Relaxed crystal structures

CsLaO2 (R-3m), relaxed in r2SCAN:
{"group": "R-3m", "cell": {"a": 3.77, "c": 20.695}, "sites": [["La", "3a", 0, 0, 0], ["Cs", "3b", 0, 0, 0.5], ["O", "6c", 0, 0, 0.2764]]}

K2La2ZrO6 (Cmcm), relaxed in r2SCAN:
{"group": "Cmcm", "cell": {"a": 10.551, "b": 6.208, "c": 12.685}, "sites": [["Zr", "4a", 0, 0, 0], ["La", "8e", 0.3359, 0, 0], ["K", "8g", 0.1585, 0.1409, 0.25], ["O", "8f", 0, 0.2862, 0.0898], ["O", "16h", 0.1536, 0.8525, 0.0857]]}

KLaO2 (P63/mmc), relaxed in r2SCAN:
{"group": "P6_3/mmc", "cell": {"a": 3.706, "c": 12.555}, "sites": [["La", "2a", 0, 0, 0], ["K", "2d", "1/3", "2/3", 0.75], ["O", "4f", "1/3", "2/3", 0.0962]]}

La2Th2O7 (R-3m), relaxed in r2SCAN:
{"group": "R-3m", "cell": {"a": 3.95, "c": 37.764}, "sites": [["La", "6c", 0, 0, 0.3731], ["Th", "6c", 0, 0, 0.2095], ["O", "3a", 0, 0, 0], ["O", "6c", 0, 0, 0.2753], ["O", "6c", 0, 0, 0.4365], ["O", "6c", 0, 0, 0.1454]]}
